Relaxed structures from a DFT study of interstitial O in amorphous In-Ga oxide (In:Ga = 2:1)

They can include metastable forms and reference structures, such as a clean host or a free molecule. Learned potentials proposed many of the starting structures, and made any amorphous part.

A periodic cell (Ga24In48O109), relaxed in r2SCAN:
181
Lattice="13.1881 0 0 0 13.1881 0 0 0 13.1881" pbc="T T T"
In 2.437 0.9 0.247
O 11.999 10.531 0.218
In 0.862 10.883 0.174
In 8.321 0.978 0.251
O 7.496 7.402 0.377
O 2.702 11.943 0.385
O 10.277 12.86 0.543
O 10.513 8.176 0.614
Ga 4.421 11.252 0.705
O 3.673 3.524 0.94
Ga 0.643 6.946 0.883
O 2.467 6.826 1.005
Ga 8.77 8.584 0.957
O 8.169 10.315 0.953
In 11.912 0.935 1.097
In 9.99 4.072 1.105
O 11.859 3.073 1.165
O 6.42 1.979 1.311
Ga 0.239 3.981 1.391
O 0.411 8.746 1.35
O 0.765 0.711 1.475
O 7.64 4.787 1.466
Ga 11.752 9.28 1.545
O 9.06 2.369 1.863
O 5.598 8.454 1.933
O 7.793 13.023 1.961
O 3.628 0.799 2.08
O 13.019 5.758 2.098
In 9.444 11.823 2.199
O 5.21 11.417 2.346
Ga 7.174 3.264 2.428
O 4.868 5.877 2.367
In 6.873 6.67 2.392
In 5.784 0.267 2.469
O 0.647 11.246 2.505
In 3.666 7.549 2.662
O 1.303 3.535 2.788
O 10.126 5.312 2.797
O 8.34 8.255 2.763
In 3.336 2.825 2.932
In 6.749 10.03 2.855
O 10.935 10.438 2.851
O 11.026 0.211 3.022
O 3.003 9.465 3.072
In 1.93 12.949 3.099
O 11.77 8.077 3.196
O 5.439 3.366 3.401
Ga 11.577 6.229 3.432
In 0.914 9.239 3.396
In 9.713 1.732 3.732
O 8.473 10.76 3.875
In 1.315 5.234 4.015
In 9.899 8.8 4.033
In 12.206 11.89 4.013
Ga 5.075 5.146 4.124
O 1.746 7.317 4.09
O 7.978 3.086 4.16
O 7.025 5.751 4.215
O 5.752 0.632 4.496
O 2.65 1.462 4.498
O 3.205 4.46 4.477
Ga 3.837 10.176 4.53
In 8.973 4.998 4.643
O 4.604 6.997 4.64
O 3.082 11.838 4.622
O 10.666 3.309 4.747
O 5.616 9.872 4.705
O 0.508 13.14 4.694
O 12.598 5.444 4.778
O 10.08 6.8 5.038
O 8.864 0.435 5.107
O 0.162 10.276 5.082
In 6.201 2.552 5.256
In 4.09 0.206 5.686
Ga 1.221 1.263 5.792
In 9.056 11.561 5.764
O 5.419 4.493 5.94
O 11.133 11.797 5.902
O 9.907 9.39 6.025
O 4.276 7.132 6.077
In 2.104 7.656 6.228
O 2.987 9.608 6.16
Ga 11.38 2.911 6.344
O 7.267 7.997 6.328
Ga 6.386 9.564 6.333
In 1.548 11.275 6.392
O 4.544 2.077 6.635
In 3.372 3.882 6.559
Ga 8.808 1.215 6.735
O 12.471 1.433 6.745
O 1.595 5.616 6.749
In 12.646 6.109 6.72
In 6.197 6.239 6.732
In 11.901 9.829 6.716
O 7.276 11.135 6.727
O 1.551 2.795 6.793
O 8.258 5.398 6.794
O 13.181 8.109 6.783
O 2.205 0.016 6.877
In 9.247 7.51 6.92
O 7.264 2.148 7.071
O 9.859 2.6 7.312
O 4.824 12.476 7.513
O 12.11 4.144 7.594
O 9.374 12.969 7.708
O 12.987 11.354 7.802
In 11.559 12.931 7.945
O 10.964 6.695 7.963
O 5.476 9.679 8.035
In 8.353 3.803 8.158
O 2.555 7.747 8.343
Ga 3.608 9.335 8.284
Ga 6.335 11.639 8.287
In 5.591 1.844 8.422
In 0.284 2.565 8.443
O 3.921 4.547 8.497
O 2.381 10.726 8.469
O 10.938 9.378 8.612
In 2.187 5.594 8.838
O 5.786 6.596 8.775
In 3.114 12.775 8.809
O 8.541 8.229 8.94
Ga 11.342 5.085 9.107
O 6.563 0.121 9.32
O 13.003 6.143 9.345
Ga 11.928 7.889 9.272
O 6.646 3.46 9.405
O 12.13 1.308 9.505
O 9.493 4.992 9.47
O 7.791 10.97 9.481
O 3.874 1.452 9.552
In 6.456 8.345 9.643
Ga 9.539 10.083 9.617
O 1.21 13.069 9.587
In 8.681 13.035 9.742
O 8.957 2.017 9.84
O 1.479 3.644 9.787
In 0.6 10.984 9.791
O 10.576 11.928 9.797
O 0.089 8.931 9.922
Ga 9.056 6.747 9.97
In 5.338 5.113 10.232
O 3.958 8.878 10.16
O 4.245 11.759 10.363
In 1.908 8.162 10.494
O 11.829 4.044 10.579
Ga 2.849 2.501 10.731
O 10.706 7.281 10.667
O 2.161 6.183 10.944
O 7.504 6.578 10.858
Ga 0.118 0.583 10.971
In 10.732 2.353 10.992
Ga 7.69 2.803 11.02
In 5.38 0.059 11.231
In 0.351 5.02 11.252
Ga 3.729 10.303 11.317
O 3.927 3.888 11.361
O 6.422 9.29 11.46
O 9.538 10.029 11.483
O 1.857 10.077 11.511
O 13.028 11.97 11.555
O 1.456 1.682 11.709
O 8.581 12.711 11.809
O 6.727 1.498 11.884
O 6.611 4.114 11.881
In 10.872 11.71 12
O 11.872 1.081 12.14
In 7.615 10.864 12.092
O 4.021 1.3 12.203
O 4.902 6.321 12.168
O 9.147 2.805 12.381
O 12.829 6.739 12.511
Ga 11.018 6.977 12.464
In 7.804 5.568 12.646
O 9.914 5.552 12.811
O 5.819 11.939 12.817
In 5.518 8.12 12.946
In 5.245 2.832 12.951
In 3.226 5.257 12.969
O 4.101 9.66 13.018
O 1.16 4.476 13.069

A periodic cell (Ga24In48O109), relaxed in HSE06:
181
Lattice="13.1881 0 0 0 13.1881 0 0 0 13.1881" pbc="T T T"
In 2.452 0.865 0.225
In 8.331 0.975 0.247
O 12.021 10.514 0.225
In 0.859 10.902 0.185
O 2.723 11.921 0.343
O 7.494 7.381 0.381
O 10.3 12.851 0.529
O 10.5 8.19 0.6
Ga 4.445 11.243 0.688
O 3.707 3.549 0.946
Ga 0.638 6.951 0.903
O 8.172 10.302 0.948
O 2.46 6.815 1.02
Ga 8.759 8.57 0.966
In 11.923 0.935 1.089
In 10.005 4.055 1.128
O 11.873 3.067 1.18
O 6.412 1.979 1.328
O 0.771 0.677 1.432
Ga 0.248 3.988 1.378
O 0.401 8.736 1.403
O 7.63 4.782 1.47
Ga 11.746 9.273 1.56
O 9.063 2.364 1.867
O 5.603 8.455 1.914
O 7.802 13.019 1.937
O 3.614 0.803 2.073
O 13.019 5.751 2.105
In 9.452 11.823 2.186
O 5.24 11.428 2.319
Ga 7.159 3.27 2.436
O 4.86 5.888 2.382
In 6.856 6.666 2.382
In 5.797 0.27 2.476
O 0.674 11.256 2.505
In 3.673 7.552 2.661
O 1.327 3.559 2.766
O 10.128 5.279 2.816
O 8.322 8.255 2.768
In 6.748 10.023 2.85
In 3.341 2.832 2.927
O 10.941 10.446 2.854
O 11.011 0.205 3.006
O 3.029 9.459 3.085
In 1.925 12.975 3.1
O 11.702 8.055 3.182
O 5.425 3.368 3.416
Ga 11.564 6.215 3.443
In 0.955 9.278 3.405
In 9.712 1.729 3.732
O 8.47 10.765 3.858
In 1.314 5.25 3.996
In 9.884 8.789 4.03
In 12.208 11.905 4.014
Ga 5.071 5.152 4.133
O 1.744 7.33 4.097
O 7.965 3.079 4.158
O 7.018 5.738 4.186
O 5.74 0.643 4.491
O 2.668 1.468 4.504
O 3.187 4.464 4.493
Ga 3.841 10.19 4.543
O 0.465 0.048 4.618
In 8.944 4.995 4.638
O 3.082 11.848 4.618
O 4.592 6.992 4.654
O 5.62 9.882 4.705
O 10.648 3.289 4.761
O 12.613 5.467 4.786
O 10.04 6.782 5.04
O 8.877 0.44 5.119
O 0.182 10.312 5.081
In 6.195 2.556 5.261
In 4.086 0.208 5.686
In 9.058 11.563 5.739
Ga 1.224 1.259 5.782
O 5.414 4.496 5.941
O 11.125 11.78 5.889
O 9.908 9.374 6.011
O 4.273 7.128 6.058
In 2.107 7.653 6.232
O 2.988 9.606 6.157
O 7.24 7.979 6.348
Ga 6.389 9.559 6.33
Ga 11.364 2.909 6.355
In 1.556 11.241 6.434
O 4.553 2.069 6.643
In 3.37 3.861 6.555
Ga 8.806 1.217 6.746
In 12.652 6.128 6.727
O 13.181 8.126 6.745
In 11.893 9.83 6.712
O 7.287 11.13 6.713
O 12.454 1.438 6.761
O 1.553 2.777 6.797
O 8.219 5.389 6.797
O 1.58 5.634 6.792
In 6.166 6.231 6.774
In 9.229 7.497 6.911
O 2.186 13.179 6.862
O 7.258 2.145 7.073
O 9.841 2.613 7.32
O 4.814 12.464 7.51
O 12.106 4.151 7.588
O 9.393 12.985 7.721
O 12.968 11.353 7.807
O 10.964 6.707 7.948
O 5.486 9.679 8.04
In 11.566 12.944 7.951
In 8.343 3.81 8.154
O 2.57 7.755 8.336
Ga 3.619 9.341 8.299
Ga 6.349 11.647 8.266
In 5.593 1.852 8.43
In 0.275 2.596 8.433
O 3.933 4.54 8.476
O 2.379 10.723 8.469
O 10.919 9.381 8.61
In 2.226 5.595 8.84
O 5.77 6.595 8.811
In 3.112 12.779 8.81
O 8.528 8.172 8.916
Ga 11.345 5.088 9.101
O 6.557 0.117 9.317
Ga 11.897 7.892 9.289
O 6.661 3.451 9.416
O 9.502 4.989 9.448
O 12.963 6.159 9.365
O 12.163 1.313 9.503
O 3.871 1.459 9.541
O 7.818 10.981 9.453
In 6.49 8.34 9.628
Ga 9.574 10.153 9.617
O 1.221 13.026 9.606
O 1.479 3.654 9.777
In 0.59 10.983 9.798
O 10.581 11.946 9.806
In 8.68 13.043 9.752
O 8.974 2.002 9.865
O 0.083 8.937 9.891
Ga 9.051 6.729 9.968
O 3.928 8.907 10.168
In 5.36 5.113 10.269
O 4.201 11.787 10.391
In 1.895 8.173 10.465
O 11.834 4.043 10.572
Ga 2.852 2.516 10.716
O 10.685 7.28 10.684
O 2.138 6.202 10.911
O 7.514 6.532 10.871
Ga 0.128 0.585 10.966
In 10.745 2.358 10.999
Ga 7.698 2.79 11.032
In 5.385 0.055 11.235
In 0.347 5.04 11.241
Ga 3.68 10.323 11.325
O 3.927 3.896 11.357
O 6.478 9.258 11.446
O 1.822 10.062 11.527
O 9.553 10.056 11.475
O 13.014 11.976 11.559
O 1.489 1.661 11.693
O 8.568 12.706 11.809
O 6.731 1.492 11.893
O 6.617 4.103 11.897
In 10.887 11.694 12.013
O 11.896 1.114 12.141
In 7.628 10.856 12.098
O 4.042 1.301 12.211
O 4.879 6.327 12.169
O 9.155 2.792 12.385
O 12.821 6.735 12.536
Ga 11.011 6.969 12.477
In 7.824 5.547 12.661
O 9.923 5.536 12.845
O 5.83 11.914 12.783
In 5.531 8.116 12.921
In 5.251 2.826 12.959
O 1.16 4.479 13.049
In 3.226 5.254 12.982
O 4.128 9.658 12.996

A periodic cell (Ga24In48O109, charge -1, net moment 1 μB), relaxed in r2SCAN:
181
Lattice="13.1881 0 0 0 13.1881 0 0 0 13.1881" pbc="T T T"
In 2.476 0.866 0.195
In 8.309 0.983 0.241
O 2.443 7.198 0.273
O 7.531 7.397 0.321
O 11.93 10.655 0.375
In 0.762 11.206 0.396
O 2.843 11.955 0.381
O 10.217 12.913 0.515
O 10.557 8.198 0.561
Ga 4.52 11.238 0.733
O 3.741 3.692 0.92
Ga 8.808 8.56 0.924
O 8.216 10.308 0.938
In 11.877 0.914 1.065
In 10.028 4.072 1.101
Ga 0.687 6.956 1.09
O 0.701 0.313 1.204
O 11.852 3.008 1.233
O 6.373 1.997 1.327
Ga 0.191 4.004 1.388
O 7.543 4.823 1.428
O 0.367 8.765 1.477
Ga 11.74 9.284 1.601
O 9.014 2.406 1.827
O 5.657 8.488 1.783
O 12.666 5.708 1.852
O 7.801 13.039 1.978
O 3.57 0.904 2.056
In 3.66 7.696 2.075
In 9.472 11.832 2.205
Ga 7.103 3.317 2.422
In 6.834 6.675 2.357
O 5.25 11.416 2.395
In 5.79 0.287 2.484
O 4.793 6.036 2.508
O 0.698 11.255 2.634
O 1.867 6.664 2.67
O 8.326 8.258 2.733
O 1.278 3.547 2.77
O 10 5.296 2.805
In 6.805 10.01 2.827
In 3.348 2.917 2.912
O 10.951 10.46 2.94
O 10.979 0.196 2.997
O 2.991 9.372 3.033
In 1.948 13.015 3.111
O 11.641 8.037 3.184
O 5.405 3.477 3.411
Ga 11.504 6.191 3.356
In 0.924 9.269 3.494
In 9.66 1.732 3.688
O 8.479 10.764 3.888
O 7.932 3.106 4.136
In 1.315 5.211 4.108
In 9.858 8.818 4.06
In 12.204 11.939 4.073
Ga 4.976 5.289 4.243
O 6.952 5.846 4.248
Ga 3.88 10.219 4.383
O 0.387 0.23 4.471
O 5.732 0.654 4.495
O 2.68 1.484 4.518
O 3.189 4.448 4.54
O 3.16 11.885 4.489
In 8.901 5.01 4.647
O 1.2 7.494 4.631
O 10.618 3.286 4.714
O 12.534 5.412 4.72
O 5.637 9.785 4.655
O 9.993 6.825 5.028
O 8.853 0.434 5.094
O 0.12 10.33 5.17
In 6.163 2.569 5.25
O 4.574 6.856 5.367
In 4.064 0.185 5.692
Ga 1.206 1.231 5.782
In 9.014 11.569 5.796
O 11.109 11.845 5.948
O 5.429 4.418 6.007
O 3.035 9.601 5.95
In 2.754 7.501 6.068
O 9.866 9.42 6.066
Ga 11.382 2.927 6.294
Ga 6.295 9.572 6.352
O 7.241 8.053 6.513
In 1.592 11.05 6.543
In 3.371 3.835 6.628
In 12.763 6.256 6.598
Ga 8.832 1.23 6.717
O 12.457 1.436 6.74
O 4.527 2.025 6.666
O 1.663 5.649 6.67
In 6.186 6.247 6.664
O 7.182 11.149 6.712
O 1.577 2.731 6.814
O 8.24 5.389 6.766
In 11.839 9.907 6.772
O 2.138 13.069 6.822
In 9.263 7.48 6.919
O 7.265 2.117 7.057
O 13.024 8.21 7.25
O 9.871 2.621 7.302
O 12.168 4.171 7.479
O 4.806 12.475 7.554
O 9.357 12.97 7.695
O 10.993 6.645 7.896
O 13.002 11.353 7.886
In 11.578 12.941 7.966
In 8.332 3.807 8.139
O 2.982 7.623 8.107
O 5.437 9.666 8.175
Ga 6.307 11.571 8.329
In 5.611 1.737 8.409
In 0.249 2.632 8.417
O 3.855 4.627 8.516
O 2.402 10.623 8.524
Ga 3.594 9.216 8.704
O 11.067 9.428 8.718
In 2.16 5.793 8.824
O 5.905 6.559 8.752
In 3.087 12.716 8.825
O 8.732 8.216 8.929
Ga 11.396 5.101 8.983
Ga 12.203 7.914 9.067
O 13.12 6.09 9.243
O 6.538 0.034 9.377
O 6.625 3.403 9.374
O 9.542 4.954 9.426
O 7.851 10.918 9.435
O 12.173 1.289 9.488
O 3.87 1.4 9.54
In 6.706 8.299 9.53
Ga 9.62 10.077 9.63
O 1.247 12.921 9.707
In 8.678 13.006 9.724
O 8.949 1.986 9.819
O 1.495 3.599 9.775
O 10.566 11.942 9.799
In 0.567 10.882 9.9
Ga 9.257 6.731 9.974
In 5.317 5.078 10.148
O 0.253 8.828 10.093
O 11.87 4.024 10.451
O 3.569 8.804 10.51
O 4.133 11.722 10.483
O 10.916 7.205 10.616
Ga 2.84 2.489 10.666
In 10.725 2.379 10.939
O 2.152 6.109 10.929
O 7.688 6.654 10.85
Ga 0.106 0.574 10.972
Ga 7.691 2.79 10.995
In 0.373 4.944 11.204
In 5.37 0.022 11.265
O 3.958 3.841 11.307
O 6.432 9.317 11.297
In 1.628 8.059 11.475
O 9.556 10.002 11.496
Ga 3.487 10.361 11.512
O 12.914 11.997 11.58
O 1.486 1.656 11.691
O 6.655 4.141 11.823
O 8.571 12.69 11.788
O 6.74 1.496 11.892
O 1.663 10.16 11.888
In 10.827 11.703 12.023
O 11.885 1.184 12.127
O 4.966 6.279 12.085
In 7.634 10.835 12.069
O 4.073 1.32 12.217
O 9.157 2.839 12.347
Ga 11.159 6.997 12.436
O 13.009 6.883 12.503
In 7.894 5.561 12.6
In 5.594 8.114 12.735
In 3.19 5.259 12.786
O 10.024 5.565 12.814
O 5.899 11.927 12.844
In 5.265 2.888 12.928
O 1.139 4.441 13.062
O 4.171 9.637 13.09

A periodic cell (Ga24In48O109, charge -1, net moment 1 μB), relaxed in HSE06:
181
Lattice="13.1881 0 0 0 13.1881 0 0 0 13.1881" pbc="T T T"
In 2.494 0.824 0.176
In 8.338 0.98 0.232
O 2.434 7.191 0.282
O 7.518 7.379 0.33
O 2.877 11.932 0.336
O 11.947 10.644 0.376
In 0.758 11.223 0.41
O 10.542 8.21 0.541
O 10.243 12.903 0.503
Ga 4.556 11.229 0.719
O 3.779 3.737 0.921
Ga 8.795 8.543 0.931
O 8.223 10.293 0.932
In 11.891 0.912 1.047
In 10.047 4.053 1.113
Ga 0.688 6.972 1.109
O 0.7 0.276 1.162
O 11.873 3.001 1.236
O 6.357 2 1.355
Ga 0.206 4.007 1.371
O 7.52 4.826 1.435
O 0.354 8.763 1.533
Ga 11.729 9.278 1.607
O 9.026 2.401 1.826
O 5.654 8.487 1.772
O 12.691 5.702 1.865
O 3.532 0.922 2.045
O 7.827 13.044 1.955
In 3.654 7.705 2.066
In 9.484 11.828 2.191
Ga 7.081 3.331 2.434
In 6.808 6.672 2.357
O 5.301 11.434 2.365
In 5.832 0.287 2.501
O 4.778 6.066 2.546
O 0.727 11.274 2.639
O 1.873 6.687 2.696
O 8.303 8.255 2.736
O 1.302 3.569 2.751
O 10.012 5.256 2.822
In 6.806 9.996 2.827
In 3.354 2.928 2.901
O 10.955 10.465 2.94
O 10.982 0.195 2.984
O 3.023 9.388 3.023
In 1.96 13.031 3.122
O 11.565 8.013 3.154
O 5.387 3.489 3.429
Ga 11.502 6.177 3.351
In 0.972 9.316 3.501
In 9.665 1.732 3.684
O 8.476 10.768 3.871
O 7.923 3.108 4.133
In 1.316 5.218 4.092
In 9.838 8.805 4.055
In 12.204 11.949 4.074
O 6.941 5.841 4.237
Ga 4.963 5.299 4.265
Ga 3.888 10.234 4.388
O 3.226 11.918 4.448
O 0.391 0.236 4.464
O 5.73 0.681 4.494
O 2.685 1.487 4.523
O 3.172 4.452 4.562
In 8.876 5.014 4.642
O 1.228 7.526 4.603
O 10.619 3.258 4.726
O 12.553 5.449 4.724
O 5.64 9.789 4.664
O 9.95 6.816 5.032
O 8.863 0.438 5.094
O 0.118 10.346 5.169
In 6.159 2.585 5.258
O 4.572 6.852 5.406
In 4.071 0.195 5.695
Ga 1.22 1.221 5.78
In 9.013 11.571 5.772
O 2.993 9.619 5.918
O 11.097 11.835 5.938
O 5.419 4.42 6.017
O 9.86 9.41 6.047
In 2.756 7.515 6.065
Ga 11.368 2.909 6.31
Ga 6.306 9.566 6.357
O 7.227 8.039 6.533
In 3.367 3.828 6.637
In 12.764 6.253 6.614
In 1.566 11.043 6.571
Ga 8.823 1.228 6.718
O 4.531 2.027 6.675
O 1.652 5.687 6.684
In 6.175 6.238 6.691
O 7.194 11.142 6.708
O 12.448 1.426 6.751
O 1.578 2.717 6.817
O 8.213 5.373 6.767
In 11.821 9.909 6.762
O 2.145 13.046 6.809
In 9.255 7.473 6.916
O 7.256 2.109 7.057
O 12.992 8.216 7.239
O 9.848 2.624 7.303
O 12.164 4.156 7.486
O 4.816 12.488 7.563
O 9.364 12.981 7.699
O 10.99 6.635 7.887
O 12.979 11.347 7.89
In 11.572 12.943 7.973
In 8.321 3.805 8.139
O 2.992 7.653 8.096
O 5.445 9.67 8.185
Ga 6.321 11.568 8.324
In 5.613 1.715 8.41
In 0.25 2.631 8.408
O 3.827 4.645 8.514
O 2.403 10.628 8.52
Ga 3.599 9.232 8.728
O 11.042 9.418 8.7
In 2.164 5.838 8.816
O 5.907 6.539 8.777
In 3.092 12.712 8.832
O 8.724 8.181 8.918
Ga 11.396 5.101 8.981
Ga 12.195 7.92 9.055
O 13.121 6.093 9.226
O 6.54 0.026 9.389
O 6.628 3.383 9.38
O 9.543 4.947 9.406
O 7.869 10.928 9.42
O 12.189 1.293 9.483
O 3.868 1.4 9.532
In 6.723 8.268 9.537
Ga 9.629 10.107 9.624
O 1.249 12.897 9.703
In 8.684 13.006 9.731
O 8.961 1.973 9.842
O 1.48 3.575 9.782
O 10.567 11.947 9.794
In 0.557 10.883 9.899
Ga 9.265 6.716 9.971
O 0.244 8.837 10.084
In 5.309 5.057 10.155
O 11.859 4.043 10.465
O 3.526 8.834 10.525
O 4.103 11.739 10.511
O 10.919 7.185 10.619
Ga 2.84 2.486 10.659
In 10.736 2.385 10.941
O 2.13 6.124 10.918
O 7.714 6.636 10.869
Ga 0.11 0.57 10.964
Ga 7.695 2.776 11.007
In 0.384 4.932 11.183
In 5.378 0.018 11.274
O 3.951 3.838 11.304
O 6.473 9.289 11.294
In 1.598 8.063 11.483
O 9.568 10.017 11.483
Ga 3.445 10.383 11.543
O 12.896 11.998 11.562
O 1.516 1.615 11.684
O 6.659 4.132 11.831
O 8.58 12.678 11.787
O 6.754 1.488 11.916
O 1.63 10.148 11.923
In 10.836 11.683 12.025
O 11.907 1.212 12.121
O 4.947 6.29 12.062
In 7.652 10.825 12.069
O 4.098 1.32 12.226
O 9.169 2.828 12.348
Ga 11.156 6.99 12.441
O 13.006 6.896 12.524
In 7.901 5.549 12.613
In 5.598 8.109 12.72
In 3.187 5.265 12.773
O 10.023 5.558 12.849
O 5.918 11.902 12.809
In 5.27 2.886 12.939
O 1.14 4.434 13.037
O 4.192 9.633 13.079

A periodic cell (Ga24In48O109, charge -2), relaxed in r2SCAN:
181
Lattice="13.1881 0 0 0 13.1881 0 0 0 13.1881" pbc="T T T"
O 2.486 7.312 0.127
In 2.46 0.874 0.223
In 8.31 0.994 0.239
O 7.522 7.413 0.33
O 11.961 10.618 0.351
In 0.79 11.168 0.424
O 2.832 11.97 0.49
O 10.225 12.891 0.514
O 10.549 8.186 0.589
Ga 4.535 11.277 0.715
O 3.723 3.708 0.925
Ga 8.8 8.578 0.924
O 8.198 10.321 0.936
Ga 0.718 6.904 1.018
In 11.874 0.908 1.066
In 10.043 4.081 1.1
O 0.686 0.28 1.22
O 11.855 3.001 1.211
O 6.374 2.009 1.325
Ga 0.184 4.016 1.397
O 7.522 4.834 1.434
O 0.377 8.709 1.486
Ga 11.765 9.265 1.596
O 9.034 2.408 1.809
O 12.592 5.702 1.812
O 5.613 8.49 1.787
O 7.811 13.067 1.991
O 3.564 0.922 2.075
In 3.603 7.636 2.054
In 9.461 11.827 2.205
Ga 7.068 3.339 2.427
O 1.912 6.438 2.386
In 6.824 6.689 2.374
O 5.269 11.433 2.374
In 5.787 0.305 2.488
O 4.814 6.03 2.517
O 8.312 8.273 2.735
O 0.695 11.172 2.66
O 1.23 3.515 2.79
O 9.972 5.311 2.798
In 6.783 10.008 2.833
In 3.299 2.929 2.925
O 10.936 10.434 2.915
O 10.976 0.176 3.001
In 1.958 12.954 3.105
O 11.686 8.036 3.231
O 2.933 9.224 3.161
Ga 11.501 6.173 3.346
O 5.375 3.467 3.417
In 0.846 9.091 3.567
In 9.64 1.717 3.672
O 8.47 10.768 3.889
In 1.314 5.322 4.002
O 7.912 3.096 4.119
In 9.859 8.813 4.059
In 12.22 11.895 4.056
Ga 4.952 5.285 4.247
O 6.95 5.836 4.259
Ga 3.849 10.156 4.43
O 0.403 0.179 4.473
O 5.737 0.647 4.503
O 2.674 1.462 4.528
O 3.154 4.473 4.536
O 3.188 11.85 4.473
In 8.899 5 4.644
O 10.582 3.279 4.703
O 12.517 5.367 4.704
O 5.63 9.785 4.663
O 1.107 7.407 4.838
O 9.968 6.834 5.01
O 8.843 0.437 5.096
O 0.107 10.294 5.192
In 6.148 2.57 5.252
O 4.578 6.861 5.37
In 4.06 0.169 5.685
Ga 1.2 1.205 5.782
In 9.02 11.574 5.792
O 11.113 11.845 5.941
O 5.407 4.417 6.005
O 3.069 9.595 6.043
In 2.754 7.474 6.092
O 9.871 9.422 6.067
Ga 11.397 2.957 6.27
Ga 6.308 9.571 6.355
In 12.868 6.392 6.487
O 7.255 8.05 6.496
In 3.338 3.845 6.623
In 6.197 6.242 6.648
In 1.574 11.018 6.566
Ga 8.839 1.248 6.712
O 12.454 1.442 6.713
O 4.519 2.019 6.666
O 7.197 11.147 6.72
O 8.246 5.383 6.761
O 1.698 5.587 6.772
In 11.828 9.919 6.806
O 2.139 13.032 6.815
O 1.606 2.664 6.856
In 9.277 7.474 6.919
O 7.274 2.142 7.052
O 9.891 2.63 7.294
O 13.058 8.277 7.345
O 12.2 4.174 7.453
O 4.801 12.453 7.541
O 9.363 12.987 7.692
O 11.042 6.67 7.834
O 12.996 11.373 7.91
In 11.578 12.961 7.955
In 8.36 3.813 8.144
O 3.006 7.601 8.127
O 5.453 9.663 8.169
Ga 6.308 11.584 8.328
In 5.609 1.789 8.407
In 0.239 2.65 8.416
O 3.888 4.57 8.54
O 2.397 10.624 8.549
O 5.911 6.551 8.741
Ga 3.603 9.219 8.659
O 11.052 9.434 8.741
In 2.188 5.756 8.848
In 3.094 12.726 8.809
Ga 11.435 5.126 8.919
O 8.72 8.22 8.929
Ga 12.214 7.925 9.094
O 6.547 0.07 9.345
O 13.106 6.113 9.29
O 6.648 3.423 9.379
O 9.58 4.991 9.388
O 12.181 1.284 9.48
In 6.693 8.285 9.539
O 7.84 10.941 9.454
O 3.898 1.396 9.576
Ga 9.607 10.088 9.644
O 1.275 12.94 9.727
In 8.68 13.027 9.723
O 8.955 2.008 9.81
O 1.495 3.597 9.786
O 10.553 11.951 9.805
In 0.583 10.899 9.921
Ga 9.26 6.74 9.979
In 5.323 5.077 10.154
O 0.233 8.854 10.153
O 11.882 4.017 10.402
O 4.184 11.732 10.442
O 3.614 8.81 10.475
O 10.897 7.246 10.632
Ga 2.834 2.5 10.674
O 7.687 6.638 10.845
In 10.735 2.395 10.93
O 2.163 6.101 10.918
Ga 0.109 0.583 10.977
Ga 7.698 2.803 11
In 5.366 0.065 11.235
In 0.352 4.976 11.202
O 3.956 3.842 11.326
O 6.444 9.307 11.307
In 1.685 8.086 11.438
O 9.545 10.014 11.511
Ga 3.54 10.367 11.461
O 12.911 12.011 11.578
O 1.484 1.666 11.713
O 6.652 4.142 11.833
O 8.566 12.712 11.788
O 6.736 1.515 11.887
O 1.718 10.223 11.854
In 10.839 11.697 12.022
O 11.881 1.191 12.124
O 4.99 6.275 12.091
In 7.622 10.856 12.06
O 4.069 1.309 12.253
O 9.162 2.843 12.336
Ga 11.149 6.997 12.445
O 12.995 6.866 12.478
In 7.873 5.575 12.613
In 3.182 5.291 12.797
O 10.006 5.567 12.807
In 5.575 8.122 12.751
O 5.903 11.972 12.821
In 5.248 2.899 12.937
O 1.126 4.487 13.068
O 4.203 9.691 13.057
